Relaxed structures: R-3m RbSmSe2(10-14) on Fd-3m Ge(100)

2 cells of RbSmSe2(10-14) on 5 of Ge(100), with [1-210] along [01-3]; the film is strained by +4.3% and −4.1% in the plane and +0.2% along its normal. The learned potential PET-MAD placed the film on the substrate, for up to three pairs of terminations. DFT then relaxed up to 6 Å on each side of the interface, with the rest of the substrate held and the rest of the film rigid, and the same atoms of each slab alone.

The interface (80 Ge, 10 H, 12 Rb, 24 Se and 12 Sm atoms), relaxed in r2SCAN+rVV10:
138
Lattice="4.0008 8.0016 0 -8.0016 4.0008 0 0 0 53.76" pbc="T T F"
H -2.807 2.016 6.577
H -1.188 2.007 6.582
H -6.807 6.016 6.577
H -5.189 6.008 6.582
H -2.807 6.016 6.577
H -1.188 6.008 6.582
H 1.194 6.016 6.577
H 2.812 6.008 6.582
H -2.807 10.017 6.577
H -1.188 10.009 6.582
Ge -3.996 2.009 7.521
Ge 0.005 2.009 7.521
Ge -3.996 6.01 7.521
Ge 0.005 6.01 7.521
Ge -3.996 10.011 7.521
Ge 0.003 0.008 8.898
Ge -3.997 4.009 8.898
Ge 0.003 4.009 8.898
Ge -3.997 8.01 8.898
Ge 0.003 8.01 8.898
Ge -5.998 4.005 10.307
Ge -1.997 4.005 10.307
Ge 2.004 4.005 10.307
Ge -1.997 8.006 10.307
Ge 2.004 8.006 10.307
Ge -1.999 2.005 11.728
Ge -6 6.005 11.728
Ge -1.999 6.005 11.728
Ge 2.001 6.005 11.728
Ge -2 10.006 11.728
Ge -4.001 2 13.145
Ge 0 2 13.145
Ge -4.001 6.001 13.145
Ge 0 6.001 13.145
Ge -4.001 10.002 13.145
Ge 0 0 14.56
Ge -4.001 4.001 14.56
Ge 0 4.001 14.56
Ge -4.001 8.002 14.56
Ge 0 8.002 14.56
Ge -6.001 4.001 15.974
Ge -2 4.001 15.974
Ge 2 4.001 15.974
Ge -2 8.002 15.974
Ge 2 8.002 15.974
Ge -2 2 17.389
Ge -6.001 6.001 17.389
Ge -2 6.001 17.389
Ge 2 6.001 17.389
Ge -2 10.002 17.389
Ge -4.001 2 18.803
Ge 0 2 18.803
Ge -4.001 6.001 18.803
Ge 0 6.001 18.803
Ge -4.001 10.002 18.803
Ge 0 0 20.218
Ge -4.001 4.001 20.218
Ge 0 4.001 20.218
Ge -4.001 8.002 20.218
Ge 0 8.002 20.218
Ge -6.001 4.001 21.632
Ge -2 4.001 21.632
Ge 2 4.001 21.632
Ge -2 8.002 21.632
Ge 2 8.002 21.632
Ge -2 2 23.047
Ge -6.001 6.001 23.047
Ge -2 6.001 23.047
Ge 2 6.001 23.047
Ge -2 10.002 23.047
Ge 0.005 2.085 24.431
Ge -4.008 2.009 24.496
Ge -3.992 5.934 24.452
Ge -0.007 6.052 24.462
Ge -4.003 9.933 24.452
Ge -0.018 0.021 25.706
Ge -0.006 4.08 25.881
Ge -4.033 7.893 25.893
Ge 0.003 8.029 25.941
Ge -4 3.982 25.961
Ge 2.095 7.919 27.227
Ge 1.96 3.942 27.332
Ge -6.109 4.122 27.282
Ge -1.969 4.06 27.367
Ge -1.99 7.867 27.385
Ge -2.988 10.003 28.076
Ge -1.354 1.943 28.508
Ge 2.591 5.949 28.631
Ge -6.625 6.005 28.808
Ge -2.526 5.932 28.894
Se -2.632 1.636 30.682
Se -0.746 5.563 30.795
Rb -2.112 8.697 31.233
Sm 0.071 2.689 31.386
Rb -4.243 4.66 31.368
Sm 1.938 6.703 31.446
Se -7.403 3.801 31.704
Se -5.323 7.922 31.766
Se -0.247 2.798 34.278
Se 1.714 6.829 34.334
Rb -1.553 5.938 34.431
Rb -3.522 1.968 34.489
Sm -7.517 3.929 34.566
Sm -5.513 7.947 34.583
Se -4.793 5.071 34.789
Se -2.77 9.075 34.785
Se -7.602 3.958 37.478
Se -5.602 7.958 37.478
Rb -0.855 3.119 37.705
Sm -4.853 5.121 37.705
Rb 1.146 7.12 37.705
Sm -2.853 9.122 37.705
Se -4.107 2.281 37.931
Se -2.107 6.282 37.931
Se -4.912 5.113 40.634
Se -2.911 9.114 40.634
Rb -0.164 0.273 40.861
Sm -4.163 2.275 40.86
Rb 1.836 4.274 40.861
Sm -2.163 6.276 40.86
Se -1.417 3.437 41.087
Se 0.584 7.437 41.087
Se -4.249 2.328 43.726
Se -2.249 6.329 43.726
Sm -1.591 3.502 43.961
Rb -5.525 5.468 43.985
Sm 0.41 7.503 43.961
Rb -3.524 9.469 43.985
Se -0.856 0.633 44.085
Se 1.145 4.634 44.085
Sm -0.824 0.61 46.815
Se -1.569 3.486 46.817
Sm 1.176 4.611 46.815
Se 0.431 7.487 46.817
Rb -4.9 2.654 47.295
Se -6.292 5.846 47.301
Rb -2.899 6.655 47.295
Se -4.292 9.847 47.301

The strained slab of R-3m RbSmSe2(10-14) alone (12 Rb, 24 Se and 12 Sm atoms), relaxed in r2SCAN+rVV10:
48
Lattice="4.0008 8.0016 0 -8.0016 4.0008 0 0 0 30.24" pbc="T T F"
Se -2.912 1.62 7.046
Rb -4.252 4.79 7.038
Se -0.911 5.621 7.045
Rb -2.252 8.791 7.031
Sm -0.322 2.825 7.491
Se -7.547 3.937 7.481
Sm 1.678 6.826 7.492
Se -5.546 7.938 7.481
Se -0.283 2.807 10.276
Se 1.717 6.808 10.276
Rb -3.578 1.955 10.398
Sm -7.518 3.924 10.391
Rb -1.577 5.957 10.396
Sm -5.518 7.925 10.391
Se -4.823 5.079 10.612
Se -2.823 9.08 10.612
Se -7.674 3.983 13.323
Se -5.674 7.984 13.323
Sm -4.925 5.147 13.55
Sm -2.925 9.148 13.55
Rb -0.926 3.145 13.55
Rb 1.074 7.145 13.55
Se -4.179 2.307 13.776
Se -2.179 6.308 13.776
Se -4.984 5.138 16.479
Se -2.983 9.139 16.479
Rb -0.236 0.299 16.706
Sm -4.235 2.301 16.705
Rb 1.764 4.3 16.706
Sm -2.235 6.302 16.705
Se -1.489 3.462 16.932
Se 0.512 7.463 16.932
Se -4.321 2.353 19.571
Se -2.321 6.354 19.571
Sm -1.662 3.528 19.806
Rb -5.597 5.494 19.83
Sm 0.338 7.529 19.806
Rb -3.596 9.495 19.83
Se -0.928 0.658 19.93
Se 1.073 4.659 19.93
Sm -0.896 0.636 22.66
Se -1.641 3.512 22.662
Sm 1.104 4.637 22.66
Se 0.359 7.513 22.662
Rb -4.972 2.68 23.14
Se -6.364 5.872 23.146
Rb -2.971 6.681 23.14
Se -4.364 9.873 23.146
